Relaxed structures from a DFT study of the reaction C2H2(g) → C2H2* (addition to dangling bonds; one C atom bonds to each site) at two neighbouring atoms of a step's edge (bare Si and bare Si) on otherwise H-covered Si(001)-2×1 with unrebonded SB steps

They can include metastable forms and reference structures, such as a clean host or a free molecule. Learned potentials proposed many of the starting structures, and made any amorphous part.

A slab (H98Si204), relaxed in r2SCAN+rVV10 with the first 128 atoms held:
302
Lattice="15.3748 0 0 0 30.7495 0 0 0 22.5" pbc="T T F"
H 1.922 0.789 6
H 5.766 0.789 6
H 9.609 0.789 6
H 13.453 0.789 6
H 1.922 3.055 6
H 5.766 3.055 6
H 9.609 3.055 6
H 13.453 3.055 6
H 1.922 4.633 6
H 5.766 4.633 6
H 9.609 4.633 6
H 13.453 4.633 6
H 1.922 6.899 6
H 5.766 6.899 6
H 9.609 6.899 6
H 13.453 6.899 6
H 1.922 8.476 6
H 5.766 8.476 6
H 9.609 8.476 6
H 13.453 8.476 6
H 1.922 10.742 6
H 5.766 10.742 6
H 9.609 10.742 6
H 13.453 10.742 6
H 1.922 12.32 6
H 5.766 12.32 6
H 9.609 12.32 6
H 13.453 12.32 6
H 1.922 14.586 6
H 5.766 14.586 6
H 9.609 14.586 6
H 13.453 14.586 6
H 1.922 16.164 6
H 5.766 16.164 6
H 9.609 16.164 6
H 13.453 16.164 6
H 1.922 18.43 6
H 5.766 18.43 6
H 9.609 18.43 6
H 13.453 18.43 6
H 1.922 20.007 6
H 5.766 20.007 6
H 9.609 20.007 6
H 13.453 20.007 6
H 1.922 22.273 6
H 5.766 22.273 6
H 9.609 22.273 6
H 13.453 22.273 6
H 1.922 23.851 6
H 5.766 23.851 6
H 9.609 23.851 6
H 13.453 23.851 6
H 1.922 26.117 6
H 5.766 26.117 6
H 9.609 26.117 6
H 13.453 26.117 6
H 1.922 27.695 6
H 5.766 27.695 6
H 9.609 27.695 6
H 13.453 27.695 6
H 1.922 29.961 6
H 5.766 29.961 6
H 9.609 29.961 6
H 13.453 29.961 6
Si 1.922 1.922 6.968
Si 5.766 1.922 6.968
Si 9.609 1.922 6.968
Si 13.453 1.922 6.968
Si 1.922 5.766 6.968
Si 5.766 5.766 6.968
Si 9.609 5.766 6.968
Si 13.453 5.766 6.968
Si 1.922 9.609 6.968
Si 5.766 9.609 6.968
Si 9.609 9.609 6.968
Si 13.453 9.609 6.968
Si 1.922 13.453 6.968
Si 5.766 13.453 6.968
Si 9.609 13.453 6.968
Si 13.453 13.453 6.968
Si 1.922 17.297 6.968
Si 5.766 17.297 6.968
Si 9.609 17.297 6.968
Si 13.453 17.297 6.968
Si 1.922 21.14 6.968
Si 5.766 21.14 6.968
Si 9.609 21.14 6.968
Si 13.453 21.14 6.968
Si 1.922 24.984 6.968
Si 5.766 24.984 6.968
Si 9.609 24.984 6.968
Si 13.453 24.984 6.968
Si 1.922 28.828 6.968
Si 5.766 28.828 6.968
Si 9.609 28.828 6.968
Si 13.453 28.828 6.968
Si 0 1.922 8.327
Si 3.844 1.922 8.327
Si 7.687 1.922 8.327
Si 11.531 1.922 8.327
Si 0 5.766 8.327
Si 3.844 5.766 8.327
Si 7.687 5.766 8.327
Si 11.531 5.766 8.327
Si 0 9.609 8.327
Si 3.844 9.609 8.327
Si 7.687 9.609 8.327
Si 11.531 9.609 8.327
Si 0 13.453 8.327
Si 3.844 13.453 8.327
Si 7.687 13.453 8.327
Si 11.531 13.453 8.327
Si 0 17.297 8.327
Si 3.844 17.297 8.327
Si 7.687 17.297 8.327
Si 11.531 17.297 8.327
Si 0 21.14 8.327
Si 3.844 21.14 8.327
Si 7.687 21.14 8.327
Si 11.531 21.14 8.327
Si 0 24.984 8.327
Si 3.844 24.984 8.327
Si 7.687 24.984 8.327
Si 11.531 24.984 8.327
Si 0 28.828 8.327
Si 3.844 28.828 8.327
Si 7.687 28.828 8.327
Si 11.531 28.828 8.327
Si 0 0.002 9.624
Si 3.844 0.002 9.625
Si 7.688 0.002 9.625
Si 11.531 0.002 9.624
Si 3.842 7.686 9.624
Si 7.691 7.685 9.625
Si 11.535 7.685 9.624
Si 15.373 7.686 9.625
Si 0.001 3.844 9.745
Si 3.844 3.844 9.747
Si 7.689 3.844 9.746
Si 11.531 3.844 9.746
Si 3.852 11.512 9.709
Si 7.681 11.517 9.709
Si 11.567 11.509 9.71
Si 15.35 11.516 9.718
Si 3.842 15.372 9.68
Si 7.67 15.368 9.688
Si 11.549 15.362 9.709
Si 15.341 15.372 9.685
Si 3.875 19.219 9.682
Si 7.655 19.218 9.684
Si 11.571 19.219 9.68
Si 15.34 19.219 9.681
Si 3.864 23.066 9.687
Si 7.669 23.065 9.687
Si 11.553 23.066 9.686
Si 15.355 23.066 9.686
Si 3.861 26.924 9.714
Si 7.671 26.924 9.714
Si 11.549 26.924 9.714
Si 15.358 26.924 9.714
Si 1.922 0.022 10.932
Si 5.766 0.008 10.932
Si 9.61 0.021 10.932
Si 13.453 0.008 10.933
Si 1.921 7.668 10.932
Si 5.766 7.678 10.929
Si 9.614 7.661 10.931
Si 13.454 7.688 10.937
Si 9.616 19.224 10.949
Si 9.624 11.428 11.033
Si 1.908 15.329 10.995
Si 9.58 15.321 11.042
Si 1.92 19.22 10.953
Si 1.922 23.111 10.994
Si 9.612 23.111 10.994
Si 1.919 11.445 11.053
Si 5.767 11.494 11.112
Si 5.76 15.416 11.076
Si 13.453 15.369 11.118
Si 5.764 19.226 11.122
Si 13.456 19.218 11.127
Si 5.767 23.054 11.1
Si 13.455 23.053 11.1
Si 5.766 26.921 11.139
Si 13.454 26.921 11.14
Si 1.922 26.995 11.052
Si 9.61 26.996 11.051
Si 1.922 3.845 11.154
Si 5.767 3.845 11.153
Si 9.609 3.844 11.156
Si 13.454 3.846 11.152
Si 13.456 11.543 11.16
Si 1.916 13.384 12.336
Si 1.917 17.289 12.267
Si 9.624 17.301 12.278
Si 1.922 21.152 12.267
Si 9.614 21.153 12.269
Si 1.923 25.056 12.334
Si 9.612 25.057 12.333
Si 1.922 1.832 12.416
Si 5.766 1.826 12.412
Si 9.61 1.831 12.416
Si 13.453 1.827 12.411
Si 1.921 5.859 12.417
Si 5.768 5.865 12.414
Si 9.614 5.857 12.419
Si 13.453 5.865 12.411
Si 1.919 9.489 12.399
Si 5.765 9.498 12.405
Si 9.625 9.484 12.392
Si 13.451 9.514 12.409
Si 9.81 13.288 12.407
Si 5.726 13.464 12.443
Si 5.766 28.936 12.408
Si 13.453 28.936 12.407
Si 1.922 28.951 12.399
Si 9.61 28.95 12.399
Si 13.384 13.49 12.546
Si 5.763 17.306 12.526
Si 13.45 17.294 12.517
Si 5.766 21.147 12.524
Si 13.454 21.144 12.52
Si 5.767 24.959 12.496
Si 13.455 24.958 12.494
Si 7.824 13.82 13.392
Si -0.001 1.211 13.628
Si 3.844 1.211 13.628
Si 7.687 1.21 13.629
Si 11.533 1.211 13.628
Si 3.844 6.479 13.628
Si 7.691 6.488 13.627
Si 11.535 6.482 13.631
Si 15.373 6.481 13.629
Si 3.841 8.891 13.622
Si 7.697 8.903 13.613
Si 11.537 8.897 13.632
Si 15.372 8.893 13.624
Si 0.001 29.549 13.624
Si 3.843 29.549 13.624
Si 7.688 29.548 13.624
Si 11.531 29.549 13.624
Si 0.05 13.478 13.756
Si 3.768 13.497 13.778
Si 0.107 17.298 13.761
Si 3.728 17.305 13.761
Si 11.431 17.27 13.775
Si 7.803 17.355 13.752
Si 0.111 21.141 13.761
Si 3.733 21.144 13.761
Si 11.425 21.136 13.763
Si 7.802 21.157 13.759
Si 0.072 24.959 13.768
Si 3.773 24.96 13.768
Si 7.761 24.968 13.767
Si 11.463 24.958 13.768
Si 11.521 13.199 13.995
H 0.095 12.271 14.64
H 3.789 12.27 14.634
H 0.089 26.176 14.639
H 3.757 26.178 14.639
H 7.777 26.189 14.632
H 11.446 26.175 14.64
Si 10.883 15.292 14.939
Si 8.475 15.428 14.94
H 3.847 1.739 15.025
H 7.685 1.738 15.026
H 11.534 1.738 15.025
H 15.372 1.739 15.025
H 11.537 5.943 15.024
H 3.848 5.954 15.026
H 7.685 5.971 15.028
H 15.373 5.952 15.025
H 0.013 9.42 15.02
H 3.84 9.424 15.016
H 7.7 9.443 15.006
H 11.516 9.422 15.027
Si 0.709 15.381 14.988
Si 3.122 15.402 15.003
Si 0.716 19.219 14.978
Si 3.124 19.225 14.98
Si 10.828 19.208 14.98
Si 8.419 19.253 14.995
Si 0.716 23.051 14.995
Si 3.127 23.053 14.997
Si 8.408 23.064 14.996
Si 10.819 23.05 14.995
H 0.008 29.019 15.019
H 3.836 29.019 15.019
H 7.695 29.018 15.019
H 11.524 29.018 15.019
H 7.783 15.27 16.252
H 0.184 15.407 16.385
H 3.666 15.416 16.392
H 11.307 15.438 16.367
H 0.183 19.223 16.372
H 3.664 19.22 16.372
H 7.873 19.246 16.384
H 11.356 19.227 16.376
H 0.18 23.033 16.388
H 3.664 23.033 16.389
H 7.87 23.037 16.388
H 11.354 23.035 16.388

A slab (H98Si204), relaxed in r2SCAN+rVV10 with the first 128 atoms held:
302
Lattice="15.3748 0 0 0 30.7495 0 0 0 22.5" pbc="T T F"
H 1.922 0.789 6
H 5.766 0.789 6
H 9.609 0.789 6
H 13.453 0.789 6
H 1.922 3.055 6
H 5.766 3.055 6
H 9.609 3.055 6
H 13.453 3.055 6
H 1.922 4.633 6
H 5.766 4.633 6
H 9.609 4.633 6
H 13.453 4.633 6
H 1.922 6.899 6
H 5.766 6.899 6
H 9.609 6.899 6
H 13.453 6.899 6
H 1.922 8.476 6
H 5.766 8.476 6
H 9.609 8.476 6
H 13.453 8.476 6
H 1.922 10.742 6
H 5.766 10.742 6
H 9.609 10.742 6
H 13.453 10.742 6
H 1.922 12.32 6
H 5.766 12.32 6
H 9.609 12.32 6
H 13.453 12.32 6
H 1.922 14.586 6
H 5.766 14.586 6
H 9.609 14.586 6
H 13.453 14.586 6
H 1.922 16.164 6
H 5.766 16.164 6
H 9.609 16.164 6
H 13.453 16.164 6
H 1.922 18.43 6
H 5.766 18.43 6
H 9.609 18.43 6
H 13.453 18.43 6
H 1.922 20.007 6
H 5.766 20.007 6
H 9.609 20.007 6
H 13.453 20.007 6
H 1.922 22.273 6
H 5.766 22.273 6
H 9.609 22.273 6
H 13.453 22.273 6
H 1.922 23.851 6
H 5.766 23.851 6
H 9.609 23.851 6
H 13.453 23.851 6
H 1.922 26.117 6
H 5.766 26.117 6
H 9.609 26.117 6
H 13.453 26.117 6
H 1.922 27.695 6
H 5.766 27.695 6
H 9.609 27.695 6
H 13.453 27.695 6
H 1.922 29.961 6
H 5.766 29.961 6
H 9.609 29.961 6
H 13.453 29.961 6
Si 1.922 1.922 6.968
Si 5.766 1.922 6.968
Si 9.609 1.922 6.968
Si 13.453 1.922 6.968
Si 1.922 5.766 6.968
Si 5.766 5.766 6.968
Si 9.609 5.766 6.968
Si 13.453 5.766 6.968
Si 1.922 9.609 6.968
Si 5.766 9.609 6.968
Si 9.609 9.609 6.968
Si 13.453 9.609 6.968
Si 1.922 13.453 6.968
Si 5.766 13.453 6.968
Si 9.609 13.453 6.968
Si 13.453 13.453 6.968
Si 1.922 17.297 6.968
Si 5.766 17.297 6.968
Si 9.609 17.297 6.968
Si 13.453 17.297 6.968
Si 1.922 21.14 6.968
Si 5.766 21.14 6.968
Si 9.609 21.14 6.968
Si 13.453 21.14 6.968
Si 1.922 24.984 6.968
Si 5.766 24.984 6.968
Si 9.609 24.984 6.968
Si 13.453 24.984 6.968
Si 1.922 28.828 6.968
Si 5.766 28.828 6.968
Si 9.609 28.828 6.968
Si 13.453 28.828 6.968
Si 0 1.922 8.327
Si 3.844 1.922 8.327
Si 7.687 1.922 8.327
Si 11.531 1.922 8.327
Si 0 5.766 8.327
Si 3.844 5.766 8.327
Si 7.687 5.766 8.327
Si 11.531 5.766 8.327
Si 0 9.609 8.327
Si 3.844 9.609 8.327
Si 7.687 9.609 8.327
Si 11.531 9.609 8.327
Si 0 13.453 8.327
Si 3.844 13.453 8.327
Si 7.687 13.453 8.327
Si 11.531 13.453 8.327
Si 0 17.297 8.327
Si 3.844 17.297 8.327
Si 7.687 17.297 8.327
Si 11.531 17.297 8.327
Si 0 21.14 8.327
Si 3.844 21.14 8.327
Si 7.687 21.14 8.327
Si 11.531 21.14 8.327
Si 0 24.984 8.327
Si 3.844 24.984 8.327
Si 7.687 24.984 8.327
Si 11.531 24.984 8.327
Si 0 28.828 8.327
Si 3.844 28.828 8.327
Si 7.687 28.828 8.327
Si 11.531 28.828 8.327
Si 0 0.002 9.624
Si 3.844 0.002 9.624
Si 7.687 0.002 9.624
Si 11.531 0.002 9.624
Si 0 7.686 9.624
Si 3.844 7.686 9.624
Si 7.688 7.685 9.624
Si 11.531 7.685 9.624
Si 0 3.844 9.746
Si 3.843 3.844 9.746
Si 7.688 3.844 9.746
Si 11.53 3.844 9.746
Si 3.86 11.514 9.714
Si 7.671 11.514 9.714
Si 11.548 11.514 9.714
Si 15.358 11.514 9.714
Si 3.862 15.372 9.685
Si 7.664 15.371 9.686
Si 11.555 15.37 9.686
Si 15.357 15.372 9.685
Si 3.878 19.218 9.683
Si 7.654 19.217 9.683
Si 11.565 19.217 9.683
Si 15.341 19.218 9.683
Si 3.864 23.065 9.686
Si 7.667 23.065 9.686
Si 11.551 23.065 9.686
Si 15.355 23.065 9.686
Si 3.861 26.923 9.714
Si 7.67 26.923 9.714
Si 11.548 26.923 9.714
Si 15.358 26.923 9.714
Si 1.922 0.021 10.932
Si 5.766 0.006 10.932
Si 9.609 0.021 10.932
Si 13.453 0.006 10.932
Si 1.922 7.667 10.932
Si 5.766 7.68 10.932
Si 9.609 7.665 10.932
Si 13.453 7.68 10.932
Si 1.922 15.328 10.994
Si 9.609 15.325 10.988
Si 1.922 19.218 10.954
Si 9.609 19.213 10.957
Si 1.922 23.109 10.995
Si 9.609 23.108 10.994
Si 1.922 11.444 11.053
Si 9.609 11.439 11.05
Si 5.766 11.515 11.139
Si 13.453 11.515 11.139
Si 5.763 15.385 11.1
Si 13.456 15.384 11.1
Si 5.766 19.216 11.126
Si 13.453 19.216 11.126
Si 5.765 23.05 11.1
Si 13.453 23.05 11.1
Si 5.765 26.919 11.14
Si 13.453 26.919 11.14
Si 1.922 26.994 11.052
Si 9.609 26.993 11.052
Si 1.922 3.844 11.154
Si 5.766 3.844 11.152
Si 9.609 3.844 11.155
Si 13.452 3.844 11.152
Si 1.922 13.384 12.334
Si 9.609 13.373 12.338
Si 1.922 17.286 12.269
Si 9.609 17.276 12.272
Si 1.922 21.15 12.268
Si 9.609 21.148 12.268
Si 1.922 25.055 12.334
Si 9.609 25.053 12.334
Si 1.922 1.831 12.416
Si 5.766 1.825 12.411
Si 9.609 1.831 12.417
Si 13.453 1.825 12.411
Si 1.922 5.856 12.416
Si 5.766 5.863 12.413
Si 9.609 5.858 12.419
Si 13.452 5.863 12.413
Si 1.922 9.488 12.399
Si 5.765 9.501 12.407
Si 9.609 9.487 12.397
Si 13.453 9.501 12.407
Si 1.922 28.949 12.399
Si 5.766 28.934 12.407
Si 9.609 28.949 12.399
Si 13.453 28.934 12.407
Si 5.761 13.474 12.499
Si 13.458 13.474 12.499
Si 5.766 17.291 12.525
Si 13.453 17.29 12.525
Si 5.765 21.141 12.522
Si 13.453 21.141 12.522
Si 5.765 24.955 12.496
Si 13.453 24.955 12.496
Si -0.001 1.21 13.629
Si 3.845 1.21 13.628
Si 7.687 1.21 13.629
Si 11.532 1.21 13.629
Si -0.001 6.477 13.629
Si 3.844 6.477 13.629
Si 7.687 6.482 13.631
Si 11.532 6.482 13.631
Si 0.001 8.889 13.624
Si 3.843 8.889 13.624
Si 7.688 8.895 13.623
Si 11.53 8.895 13.623
Si 0.001 29.548 13.624
Si 3.843 29.548 13.624
Si 7.688 29.548 13.624
Si 11.531 29.548 13.624
Si 7.758 13.531 13.736
Si 11.46 13.531 13.736
Si 0.074 13.478 13.773
Si 3.77 13.478 13.773
Si 0.111 17.297 13.763
Si 3.732 17.297 13.763
Si 7.799 17.299 13.765
Si 11.42 17.299 13.765
Si 0.111 21.139 13.762
Si 3.733 21.139 13.762
Si 7.798 21.142 13.76
Si 11.421 21.142 13.76
Si 0.071 24.957 13.769
Si 3.773 24.957 13.769
Si 7.758 24.958 13.768
Si 11.46 24.958 13.768
H 0.094 12.261 14.644
H 3.749 12.261 14.644
H 0.087 26.174 14.64
H 3.757 26.174 14.64
H 7.775 26.176 14.638
H 11.443 26.176 14.638
H 3.847 1.738 15.025
H 7.684 1.737 15.026
H 11.534 1.737 15.025
H 15.371 1.738 15.025
H 3.846 5.949 15.026
H 15.372 5.949 15.026
H 7.684 5.954 15.028
H 11.535 5.954 15.028
H 0.007 9.419 15.019
H 3.836 9.419 15.019
H 7.696 9.431 15.016
H 11.522 9.431 15.017
Si 0.716 15.388 14.999
Si 3.127 15.388 14.999
Si 8.406 15.386 15.009
Si 10.812 15.386 15.009
Si 0.718 19.218 14.98
Si 3.125 19.218 14.98
Si 8.406 19.223 14.981
Si 10.812 19.223 14.981
Si 0.716 23.049 14.996
Si 3.127 23.049 14.996
Si 8.404 23.052 14.996
Si 10.815 23.052 14.996
H 0.008 29.018 15.019
H 3.836 29.018 15.019
H 7.695 29.018 15.019
H 11.523 29.018 15.019
H 0.18 15.406 16.391
H 3.664 15.406 16.391
H 7.86 15.41 16.397
H 11.359 15.409 16.397
H 0.181 19.219 16.373
H 3.662 19.219 16.373
H 7.869 19.223 16.373
H 11.35 19.223 16.373
H 0.18 23.031 16.389
H 3.663 23.031 16.389
H 7.867 23.031 16.389
H 11.351 23.031 16.389

A slab (H98Si204, net moment 2 μB), relaxed in r2SCAN+rVV10 with the first 128 atoms held:
302
Lattice="15.3748 0 0 0 30.7495 0 0 0 25" pbc="T T F"
H 1.922 0.789 6
H 5.766 0.789 6
H 9.609 0.789 6
H 13.453 0.789 6
H 1.922 3.055 6
H 5.766 3.055 6
H 9.609 3.055 6
H 13.453 3.055 6
H 1.922 4.633 6
H 5.766 4.633 6
H 9.609 4.633 6
H 13.453 4.633 6
H 1.922 6.899 6
H 5.766 6.899 6
H 9.609 6.899 6
H 13.453 6.899 6
H 1.922 8.476 6
H 5.766 8.476 6
H 9.609 8.476 6
H 13.453 8.476 6
H 1.922 10.742 6
H 5.766 10.742 6
H 9.609 10.742 6
H 13.453 10.742 6
H 1.922 12.32 6
H 5.766 12.32 6
H 9.609 12.32 6
H 13.453 12.32 6
H 1.922 14.586 6
H 5.766 14.586 6
H 9.609 14.586 6
H 13.453 14.586 6
H 1.922 16.164 6
H 5.766 16.164 6
H 9.609 16.164 6
H 13.453 16.164 6
H 1.922 18.43 6
H 5.766 18.43 6
H 9.609 18.43 6
H 13.453 18.43 6
H 1.922 20.007 6
H 5.766 20.007 6
H 9.609 20.007 6
H 13.453 20.007 6
H 1.922 22.273 6
H 5.766 22.273 6
H 9.609 22.273 6
H 13.453 22.273 6
H 1.922 23.851 6
H 5.766 23.851 6
H 9.609 23.851 6
H 13.453 23.851 6
H 1.922 26.117 6
H 5.766 26.117 6
H 9.609 26.117 6
H 13.453 26.117 6
H 1.922 27.695 6
H 5.766 27.695 6
H 9.609 27.695 6
H 13.453 27.695 6
H 1.922 29.961 6
H 5.766 29.961 6
H 9.609 29.961 6
H 13.453 29.961 6
Si 1.922 1.922 6.968
Si 5.766 1.922 6.968
Si 9.609 1.922 6.968
Si 13.453 1.922 6.968
Si 1.922 5.766 6.968
Si 5.766 5.766 6.968
Si 9.609 5.766 6.968
Si 13.453 5.766 6.968
Si 1.922 9.609 6.968
Si 5.766 9.609 6.968
Si 9.609 9.609 6.968
Si 13.453 9.609 6.968
Si 1.922 13.453 6.968
Si 5.766 13.453 6.968
Si 9.609 13.453 6.968
Si 13.453 13.453 6.968
Si 1.922 17.297 6.968
Si 5.766 17.297 6.968
Si 9.609 17.297 6.968
Si 13.453 17.297 6.968
Si 1.922 21.14 6.968
Si 5.766 21.14 6.968
Si 9.609 21.14 6.968
Si 13.453 21.14 6.968
Si 1.922 24.984 6.968
Si 5.766 24.984 6.968
Si 9.609 24.984 6.968
Si 13.453 24.984 6.968
Si 1.922 28.828 6.968
Si 5.766 28.828 6.968
Si 9.609 28.828 6.968
Si 13.453 28.828 6.968
Si 0 1.922 8.327
Si 3.844 1.922 8.327
Si 7.687 1.922 8.327
Si 11.531 1.922 8.327
Si 0 5.766 8.327
Si 3.844 5.766 8.327
Si 7.687 5.766 8.327
Si 11.531 5.766 8.327
Si 0 9.609 8.327
Si 3.844 9.609 8.327
Si 7.687 9.609 8.327
Si 11.531 9.609 8.327
Si 0 13.453 8.327
Si 3.844 13.453 8.327
Si 7.687 13.453 8.327
Si 11.531 13.453 8.327
Si 0 17.297 8.327
Si 3.844 17.297 8.327
Si 7.687 17.297 8.327
Si 11.531 17.297 8.327
Si 0 21.14 8.327
Si 3.844 21.14 8.327
Si 7.687 21.14 8.327
Si 11.531 21.14 8.327
Si 0 24.984 8.327
Si 3.844 24.984 8.327
Si 7.687 24.984 8.327
Si 11.531 24.984 8.327
Si 0 28.828 8.327
Si 3.844 28.828 8.327
Si 7.687 28.828 8.327
Si 11.531 28.828 8.327
Si 0 0.002 9.624
Si 3.844 0.002 9.624
Si 7.688 0.002 9.624
Si 11.531 0.002 9.624
Si 0 7.686 9.624
Si 3.844 7.686 9.624
Si 7.688 7.685 9.624
Si 11.531 7.685 9.624
Si 0 3.844 9.746
Si 3.843 3.844 9.746
Si 7.688 3.844 9.746
Si 11.53 3.844 9.746
Si 3.861 11.514 9.714
Si 7.671 11.514 9.714
Si 11.547 11.514 9.714
Si 15.358 11.514 9.714
Si 3.862 15.372 9.684
Si 7.663 15.37 9.687
Si 11.554 15.37 9.686
Si 15.357 15.372 9.685
Si 3.878 19.218 9.683
Si 7.654 19.217 9.684
Si 11.565 19.217 9.684
Si 15.34 19.218 9.683
Si 3.864 23.065 9.686
Si 7.667 23.065 9.686
Si 11.551 23.065 9.686
Si 15.355 23.065 9.686
Si 3.861 26.923 9.714
Si 7.67 26.923 9.714
Si 11.548 26.923 9.714
Si 15.358 26.923 9.714
Si 1.922 0.021 10.932
Si 5.766 0.006 10.932
Si 9.609 0.021 10.932
Si 13.453 0.006 10.932
Si 1.922 7.667 10.932
Si 5.766 7.68 10.932
Si 9.609 7.665 10.932
Si 13.453 7.68 10.932
Si 1.922 15.328 10.994
Si 9.609 15.326 10.988
Si 1.922 19.218 10.954
Si 9.609 19.214 10.957
Si 1.922 23.109 10.995
Si 9.609 23.108 10.994
Si 1.922 11.444 11.053
Si 9.609 11.44 11.051
Si 5.766 11.516 11.14
Si 13.453 11.514 11.139
Si 5.763 15.384 11.1
Si 13.455 15.386 11.1
Si 5.766 19.215 11.127
Si 13.452 19.216 11.126
Si 5.765 23.05 11.1
Si 13.453 23.051 11.1
Si 5.765 26.919 11.14
Si 13.453 26.919 11.14
Si 1.922 26.994 11.052
Si 9.609 26.993 11.052
Si 1.922 3.844 11.153
Si 5.766 3.844 11.152
Si 9.609 3.845 11.155
Si 13.452 3.844 11.152
Si 1.923 13.384 12.334
Si 9.607 13.372 12.341
Si 1.922 17.286 12.268
Si 9.608 17.277 12.272
Si 1.922 21.15 12.268
Si 9.609 21.149 12.268
Si 1.922 25.054 12.334
Si 9.609 25.054 12.333
Si 1.922 1.831 12.416
Si 5.766 1.825 12.411
Si 9.609 1.831 12.416
Si 13.453 1.825 12.411
Si 1.922 5.856 12.416
Si 5.766 5.863 12.413
Si 9.609 5.858 12.419
Si 13.452 5.863 12.413
Si 1.922 9.488 12.399
Si 5.765 9.502 12.406
Si 9.609 9.487 12.396
Si 13.453 9.501 12.406
Si 1.922 28.949 12.399
Si 5.766 28.935 12.407
Si 9.609 28.949 12.399
Si 13.453 28.935 12.407
Si 5.763 13.474 12.5
Si 13.459 13.473 12.498
Si 5.766 17.29 12.526
Si 13.452 17.291 12.525
Si 5.765 21.141 12.522
Si 13.453 21.142 12.522
Si 5.765 24.955 12.496
Si 13.453 24.955 12.496
Si -0.001 1.21 13.629
Si 3.845 1.21 13.628
Si 7.687 1.21 13.629
Si 11.532 1.21 13.629
Si -0.001 6.478 13.629
Si 3.844 6.478 13.629
Si 7.687 6.482 13.631
Si 11.532 6.482 13.631
Si 0.001 8.889 13.624
Si 3.843 8.889 13.624
Si 7.688 8.896 13.624
Si 11.53 8.896 13.623
Si 0 29.548 13.624
Si 3.843 29.548 13.624
Si 7.688 29.548 13.624
Si 11.531 29.548 13.624
Si 7.758 13.523 13.742
Si 11.46 13.534 13.733
Si 0.075 13.478 13.772
Si 3.771 13.478 13.772
Si 0.111 17.297 13.763
Si 3.732 17.297 13.763
Si 7.799 17.298 13.766
Si 11.419 17.299 13.764
Si 0.111 21.139 13.761
Si 3.733 21.139 13.761
Si 7.798 21.143 13.761
Si 11.42 21.142 13.761
Si 0.071 24.957 13.768
Si 3.773 24.957 13.768
Si 7.758 24.959 13.768
Si 11.46 24.958 13.768
H 0.095 12.261 14.642
H 3.748 12.261 14.643
H 0.087 26.174 14.64
H 3.756 26.174 14.64
H 7.775 26.177 14.637
H 11.443 26.177 14.638
H 3.847 1.738 15.025
H 7.684 1.738 15.025
H 11.534 1.738 15.025
H 15.371 1.738 15.025
H 3.846 5.949 15.025
H 15.372 5.95 15.025
H 7.684 5.954 15.027
H 11.535 5.955 15.028
H 0.007 9.419 15.019
H 3.836 9.419 15.019
H 7.696 9.432 15.017
H 11.522 9.432 15.016
Si 0.716 15.388 14.999
Si 3.127 15.387 14.998
Si 8.405 15.384 15.008
Si 10.81 15.387 15.01
Si 0.718 19.218 14.98
Si 3.126 19.218 14.98
Si 8.406 19.224 14.98
Si 10.812 19.223 14.981
Si 0.716 23.049 14.996
Si 3.128 23.049 14.996
Si 8.404 23.052 14.996
Si 10.815 23.052 14.996
H 0.008 29.018 15.019
H 3.836 29.018 15.019
H 7.695 29.018 15.019
H 11.523 29.018 15.019
H 0.179 15.406 16.391
H 3.663 15.406 16.391
H 7.862 15.411 16.398
H 11.359 15.412 16.397
H 0.181 19.219 16.373
H 3.662 19.219 16.373
H 7.868 19.224 16.373
H 11.35 19.222 16.373
H 0.18 23.031 16.389
H 3.664 23.031 16.389
H 7.867 23.032 16.389
H 11.351 23.032 16.389
